Relaxed structures from a DFT study of atomic F adsorbed on hydroxylated anatase TiO2(001), with 4.7 terminal OH per nm²

They can include metastable forms and reference structures, such as a clean host or a free molecule. Learned potentials proposed many of the starting structures, and made any amorphous part.

A slab (FH12O78Ti36, net moment 1 μB), relaxed in r2SCAN+rVV10 with the first 63 atoms held:
127
Lattice="11.3252 0 0 0 11.3252 0 0 0 29" pbc="T T F"
H 8.209 0.358 5
H 1.219 0.565 5.51
H 5.074 3.08 5.616
O 7.602 0.597 5.709
H 11.316 2.146 5.725
O 0.296 0.587 5.818
O 3.492 0.589 5.821
H 3.692 1.567 5.768
H 7.426 2.144 5.76
O 11.254 3.138 5.788
O 4.137 3.077 5.883
O 7.269 3.125 5.881
O 0.017 5.879 6.621
O 3.733 5.895 6.627
O 7.56 5.909 6.598
O 11.28 9.149 6.622
O 3.805 9.166 6.598
O 7.571 9.197 6.658
Ti 11.31 4.165 7.205
Ti 3.755 10.856 7.22
Ti 7.536 10.867 7.233
Ti 3.772 4.221 7.28
Ti 7.527 4.213 7.252
Ti 11.322 10.812 7.269
Ti -0.001 7.499 7.414
Ti 3.772 7.538 7.405
Ti 7.549 7.511 7.417
O 9.453 11.131 7.65
O 5.666 11.151 7.643
O 1.909 3.917 7.657
O 9.411 4.004 7.693
O 5.644 4.198 7.778
O 5.663 7.532 7.775
O 9.434 7.519 7.785
O 1.884 7.566 7.78
O 1.871 10.9 7.752
O 3.765 3.738 9.233
O 7.541 3.722 9.218
O 11.323 3.737 9.187
O 7.551 11.246 9.197
O 11.315 11.25 9.237
O 3.781 11.277 9.204
O 3.774 7.502 9.328
O 7.546 7.479 9.333
O 11.324 7.494 9.337
Ti 1.874 3.714 9.639
Ti 9.431 3.734 9.633
Ti 5.655 11.305 9.639
Ti 9.438 11.298 9.65
Ti 5.659 3.75 9.663
Ti 1.887 7.501 9.727
Ti 5.658 7.518 9.728
Ti 9.437 7.51 9.728
Ti 1.89 11.271 9.658
O 1.877 1.839 10.058
O 5.665 1.846 10.059
O 9.434 1.844 10.06
O 1.883 5.615 10.093
O 5.657 5.631 10.125
O 9.435 5.617 10.103
O 1.894 9.389 10.119
O 5.66 9.404 10.093
O 9.427 9.398 10.096
O 5.641 11.288 11.616
O 9.433 11.277 11.613
O 1.884 3.719 11.676
O 5.647 3.723 11.687
O 9.441 3.72 11.677
O 1.88 7.522 11.666
O 5.597 7.525 11.698
O 9.496 7.512 11.694
O 1.895 11.292 11.659
Ti 1.884 9.414 12.042
Ti 5.637 9.412 12.017
Ti 9.446 9.405 12.016
Ti 5.673 1.838 12.08
Ti 9.413 1.842 12.061
Ti 1.893 1.868 12.113
Ti 1.883 5.622 12.103
Ti 5.684 5.592 12.13
Ti 9.416 5.586 12.133
O 7.541 1.811 12.399
O 7.543 9.297 12.381
O 11.319 9.403 12.45
O 11.319 1.798 12.53
O 3.768 5.619 12.538
O 7.544 5.699 12.491
O 3.769 9.412 12.453
O 3.773 1.822 12.577
O 0.007 5.595 12.552
O 9.395 1.543 14.009
O 1.896 6.114 13.986
O 1.881 9.421 14.01
O 5.682 9.585 13.992
O 9.403 9.566 13.996
O 5.718 1.587 14.068
O 1.856 1.736 14.11
O 5.632 5.727 14.119
O 9.452 5.75 14.095
F 7.552 3.712 14.212
Ti 7.542 9.319 14.257
Ti 11.32 9.435 14.36
Ti 3.766 9.461 14.367
Ti 11.324 1.437 14.485
Ti 7.561 1.826 14.483
Ti 0.009 6.095 14.503
Ti 3.776 6.115 14.478
Ti 3.78 1.461 14.555
Ti 7.553 5.84 14.61
O 7.533 7.665 14.923
O 7.516 11.189 14.932
O 3.877 7.809 15.103
O 11.228 7.807 15.122
O 0.009 11.1 15.134
O 3.742 11.09 15.173
O 10.978 2.572 15.901
O 0.34 5.042 15.899
O 3.369 5.024 15.9
O 3.875 2.512 15.952
H 3.763 3.503 16.021
H 0.099 4.074 15.978
H 2.418 5.024 16.127
H 10.057 2.562 16.215
O 7.866 2.292 16.271
O 7.581 5.217 16.279
H 7.612 4.266 16.488
H 7.7 1.633 16.954

A slab (FH12O78Ti36, net moment 1 μB), relaxed in r2SCAN+rVV10 with the first 63 atoms held:
127
Lattice="11.3252 0 0 0 11.3252 0 0 0 29" pbc="T T F"
H 8.209 0.358 5
H 1.219 0.565 5.51
H 5.074 3.08 5.616
O 7.602 0.597 5.709
H 11.316 2.146 5.725
O 0.296 0.587 5.818
O 3.492 0.589 5.821
H 3.692 1.567 5.768
H 7.426 2.144 5.76
O 11.254 3.138 5.788
O 4.137 3.077 5.883
O 7.269 3.125 5.881
O 0.017 5.879 6.621
O 3.733 5.895 6.627
O 7.56 5.909 6.598
O 11.28 9.149 6.622
O 3.805 9.166 6.598
O 7.571 9.197 6.658
Ti 11.31 4.165 7.205
Ti 3.755 10.856 7.22
Ti 7.536 10.867 7.233
Ti 3.772 4.221 7.28
Ti 7.527 4.213 7.252
Ti 11.322 10.812 7.269
Ti -0.001 7.499 7.414
Ti 3.772 7.538 7.405
Ti 7.549 7.511 7.417
O 9.453 11.131 7.65
O 5.666 11.151 7.643
O 1.909 3.917 7.657
O 9.411 4.004 7.693
O 5.644 4.198 7.778
O 5.663 7.532 7.775
O 9.434 7.519 7.785
O 1.884 7.566 7.78
O 1.871 10.9 7.752
O 3.765 3.738 9.233
O 7.541 3.722 9.218
O 11.323 3.737 9.187
O 7.551 11.246 9.197
O 11.315 11.25 9.237
O 3.781 11.277 9.204
O 3.774 7.502 9.328
O 7.546 7.479 9.333
O 11.324 7.494 9.337
Ti 1.874 3.714 9.639
Ti 9.431 3.734 9.633
Ti 5.655 11.305 9.639
Ti 9.438 11.298 9.65
Ti 5.659 3.75 9.663
Ti 1.887 7.501 9.727
Ti 5.658 7.518 9.728
Ti 9.437 7.51 9.728
Ti 1.89 11.271 9.658
O 1.877 1.839 10.058
O 5.665 1.846 10.059
O 9.434 1.844 10.06
O 1.883 5.615 10.093
O 5.657 5.631 10.125
O 9.435 5.617 10.103
O 1.894 9.389 10.119
O 5.66 9.404 10.093
O 9.427 9.398 10.096
O 9.347 3.729 11.639
O 5.656 11.273 11.603
O 1.919 3.726 11.657
O 5.653 3.721 11.694
O 1.867 7.511 11.669
O 5.661 7.531 11.701
O 9.432 7.508 11.706
O 1.858 11.294 11.664
O 9.445 11.295 11.657
Ti 5.651 9.409 12.04
Ti 9.531 9.415 12.011
Ti 5.638 1.822 12.075
Ti 1.872 1.867 12.099
Ti 9.414 1.886 12.076
Ti 1.878 5.612 12.083
Ti 5.652 5.584 12.117
Ti 9.395 5.585 12.104
Ti 1.796 9.413 12.053
O 11.31 9.385 12.431
O 3.76 1.822 12.516
O 7.53 1.796 12.476
O 11.296 1.924 12.482
O 11.303 5.52 12.482
O 3.771 5.643 12.514
O 7.514 5.651 12.539
O 3.765 9.422 12.466
O 7.595 9.412 12.489
O 5.662 1.41 13.967
O 9.409 5.602 14.049
O 1.873 5.986 13.977
O 1.867 9.338 14.036
O 5.666 9.466 14.021
O 1.87 1.763 14.069
O 9.371 1.941 14.062
O 5.622 5.732 14.114
O 9.516 9.354 14.184
Ti 7.545 1.436 14.445
Ti 11.296 5.884 14.436
Ti 3.766 9.41 14.363
Ti 7.507 9.388 14.352
Ti 3.769 1.415 14.494
Ti 11.276 1.573 14.46
Ti 3.755 6.066 14.475
Ti 7.546 5.978 14.55
O 11.077 11.213 14.641
Ti 0.153 9.36 14.764
O 11.062 7.587 14.9
O 7.742 11.074 15.04
O 3.819 7.742 15.106
O 7.619 7.715 15.053
O 3.695 11.055 15.134
O 4.091 2.485 15.876
O 7.116 2.484 15.892
O 0.28 4.848 15.852
O 3.375 4.936 15.882
H 3.85 3.457 15.956
O 7.556 5.032 16.028
H 6.163 2.491 16.109
H 0.102 3.908 16.128
H 7.486 4.044 16.107
H 2.427 4.903 16.11
O 11.286 2.326 16.158
F 0.552 9.548 16.475
H 11.056 1.856 16.965

A slab (FH12O78Ti36, net moment 1 μB), relaxed in r2SCAN+rVV10 with the first 63 atoms held:
127
Lattice="11.3252 0 0 0 11.3252 0 0 0 29" pbc="T T F"
H 8.209 0.358 5
H 1.219 0.565 5.51
H 5.074 3.08 5.616
O 7.602 0.597 5.709
H 11.316 2.146 5.725
O 0.296 0.587 5.818
O 3.492 0.589 5.821
H 3.692 1.567 5.768
H 7.426 2.144 5.76
O 11.254 3.138 5.788
O 4.137 3.077 5.883
O 7.269 3.125 5.881
O 0.017 5.879 6.621
O 3.733 5.895 6.627
O 7.56 5.909 6.598
O 11.28 9.149 6.622
O 3.805 9.166 6.598
O 7.571 9.197 6.658
Ti 11.31 4.165 7.205
Ti 3.755 10.856 7.22
Ti 7.536 10.867 7.233
Ti 3.772 4.221 7.28
Ti 7.527 4.213 7.252
Ti 11.322 10.812 7.269
Ti -0.001 7.499 7.414
Ti 3.772 7.538 7.405
Ti 7.549 7.511 7.417
O 9.453 11.131 7.65
O 5.666 11.151 7.643
O 1.909 3.917 7.657
O 9.411 4.004 7.693
O 5.644 4.198 7.778
O 5.663 7.532 7.775
O 9.434 7.519 7.785
O 1.884 7.566 7.78
O 1.871 10.9 7.752
O 3.765 3.738 9.233
O 7.541 3.722 9.218
O 11.323 3.737 9.187
O 7.551 11.246 9.197
O 11.315 11.25 9.237
O 3.781 11.277 9.204
O 3.774 7.502 9.328
O 7.546 7.479 9.333
O 11.324 7.494 9.337
Ti 1.874 3.714 9.639
Ti 9.431 3.734 9.633
Ti 5.655 11.305 9.639
Ti 9.438 11.298 9.65
Ti 5.659 3.75 9.663
Ti 1.887 7.501 9.727
Ti 5.658 7.518 9.728
Ti 9.437 7.51 9.728
Ti 1.89 11.271 9.658
O 1.877 1.839 10.058
O 5.665 1.846 10.059
O 9.434 1.844 10.06
O 1.883 5.615 10.093
O 5.657 5.631 10.125
O 9.435 5.617 10.103
O 1.894 9.389 10.119
O 5.66 9.404 10.093
O 9.427 9.398 10.096
O 5.644 11.294 11.615
O 9.433 11.289 11.624
O 1.875 3.735 11.674
O 5.676 3.734 11.691
O 9.415 3.732 11.679
O 1.888 7.507 11.674
O 5.645 7.517 11.698
O 9.446 7.504 11.692
O 1.879 11.293 11.653
Ti 1.88 9.416 12.041
Ti 5.649 9.416 12.031
Ti 9.431 9.409 12.03
Ti 5.646 1.831 12.106
Ti 9.423 1.839 12.101
Ti 1.875 1.857 12.107
Ti 1.889 5.612 12.102
Ti 5.655 5.585 12.104
Ti 9.454 5.58 12.102
O 3.764 9.439 12.431
O 7.542 9.44 12.415
O 11.319 9.417 12.429
O 7.54 1.84 12.522
O 11.31 1.846 12.521
O 3.755 1.861 12.535
O 3.799 5.631 12.547
O 7.549 5.702 12.54
O 11.315 5.625 12.555
O 5.648 1.484 14.003
O 9.431 1.531 14.024
O 1.908 5.982 14.006
O 1.877 9.348 13.992
O 5.655 9.423 13.972
O 9.427 9.385 13.972
O 1.853 1.634 14.06
O 9.437 5.721 14.127
O 5.672 5.685 14.172
Ti 7.54 9.409 14.337
Ti 11.315 9.385 14.35
Ti 3.766 9.41 14.354
Ti 3.765 1.403 14.523
Ti 7.529 1.362 14.497
Ti 11.309 1.392 14.502
Ti 0.033 6.059 14.544
Ti 3.782 6.064 14.52
Ti 7.545 6.072 14.47
O 3.831 7.738 15.115
O 7.517 7.732 15.088
O 11.279 7.75 15.145
O 3.727 11.021 15.15
O 11.316 11.037 15.118
O 7.555 11 15.164
O 7.512 2.425 15.886
O 3.84 2.464 15.903
O 11.196 2.513 15.933
H 7.617 3.406 15.94
O 7.955 4.977 15.936
H 3.755 3.45 16.022
H 0.217 4.046 16.004
O 0.312 5.041 15.962
O 3.434 5.002 15.979
H 2.519 5.05 16.309
H 10.458 2.579 16.568
H 8.984 4.359 17.172
F 9.519 3.774 17.685
